Relaxed crystal structures

Rb3PdF5 (P4/mbm), relaxed in r2SCAN:
{"group": "P4/mbm", "cell": {"a": 7.408, "c": 6.42}, "sites": [["Rb", "2a", 0, 0, 0], ["Rb", "4h", 0.3275, 0.8275, 0.5], ["Pd", "2d", 0, 0.5, 0], ["F", "2b", 0, 0, 0.5], ["F", "8k", 0.1346, 0.6346, 0.2122]]}

Rb3PdF5 (P4bm), relaxed in r2SCAN:
{"group": "P4bm", "cell": {"a": 7.387, "c": 6.489}, "sites": [["Rb", "2a", 0, 0, 0.018], ["Rb", "4c", 0.3271, 0.8271, 0.4876], ["Pd", "2b", 0, 0.5, -0.0146], ["F", "2a", 0, 0, 0.448], ["F", "4c", 0.1341, 0.6341, 0.1972], ["F", "4c", 0.1345, 0.6345, 0.7742]]}

Rb2PdC2 (P-3m1), relaxed in r2SCAN:
{"group": "P-3m1", "cell": {"a": 5.386, "c": 5.267}, "sites": [["Rb", "2d", "1/3", "2/3", 0.2836], ["Pd", "1a", 0, 0, 0], ["C", "2c", 0, 0, 0.3801]]}

Rb2PdO2 (Immm), relaxed in r2SCAN:
{"group": "Immm", "cell": {"a": 9.019, "b": 6.202, "c": 3.198}, "sites": [["Rb", "4f", 0.1779, 0.5, 0], ["Pd", "2a", 0, 0, 0], ["O", "4h", 0, 0.2128, 0.5]]}

Rb2PdO2 (Immm), relaxed in PBEsol:
{"group": "Immm", "cell": {"a": 8.959, "b": 6.129, "c": 3.183}, "sites": [["Rb", "4f", 0.1778, 0.5, 0], ["Pd", "2a", 0, 0, 0], ["O", "4h", 0, 0.2128, 0.5]]}

RbKPdO2 (Imm2), relaxed in r2SCAN:
{"group": "Imm2", "cell": {"a": 3.166, "b": 6.123, "c": 8.799}, "sites": [["Rb", "2b", 0, 0.5, 0.185], ["K", "2b", 0, 0.5, 0.8329], ["Pd", "2a", 0, 0, 0.0068], ["O", "4d", 0, 0.2832, 0.5033]]}

RbNaPdO2 (P21/m), relaxed in r2SCAN:
{"group": "P2_1/m", "cell": {"a": 5.879, "b": 3.098, "c": 8.477, "beta": 96.77}, "sites": [["Rb", "2e", 0.7411, 0.25, 0.42], ["Na", "2e", 0.7274, 0.25, 0.0767], ["Pd", "2e", 0.2273, 0.25, 0.2185], ["O", "2e", 0.0055, 0.75, 0.244], ["O", "2e", 0.4517, 0.75, 0.1932]]}

Rb3PdAuO4 (Cmcm), relaxed in r2SCAN:
{"group": "Cmcm", "cell": {"a": 6.351, "b": 9.713, "c": 11.544}, "sites": [["Rb", "4c", 0, 0.7119, 0.25], ["Rb", "8f", 0, 0.6489, 0.9263], ["Pd", "4c", 0, 0.0749, 0.25], ["Au", "4a", 0, 0, 0], ["O", "16h", 0.208, 0.0771, 0.1148]]}

Rb3AgPdO4 (Cmcm), relaxed in r2SCAN:
{"group": "Cmcm", "cell": {"a": 6.373, "b": 9.731, "c": 11.402}, "sites": [["Rb", "4c", 0, 0.7124, 0.25], ["Rb", "8f", 0, 0.6477, 0.9256], ["Pd", "4c", 0, 0.0757, 0.25], ["Ag", "4a", 0, 0, 0], ["O", "16h", 0.2086, 0.0787, 0.1143]]}

Rb3AgPdO4 (C2/m), relaxed in r2SCAN:
{"group": "C2/m", "cell": {"a": 9.586, "b": 6.373, "c": 11.481, "beta": 91.03}, "sites": [["Rb", "4i", 0.1125, 0, 0.2189], ["Rb", "4i", 0.194, 0, 0.5848], ["Rb", "4i", 0.2041, 0, 0.916], ["Ag", "4i", 0.4459, 0, 0.374], ["Pd", "4i", 0.4451, 0, 0.123], ["O", "4g", 0, 0.2895, 0], ["O", "4h", 0, 0.2894, 0.5], ["O", "8j", 0.1119, 0.2934, 0.7494]]}
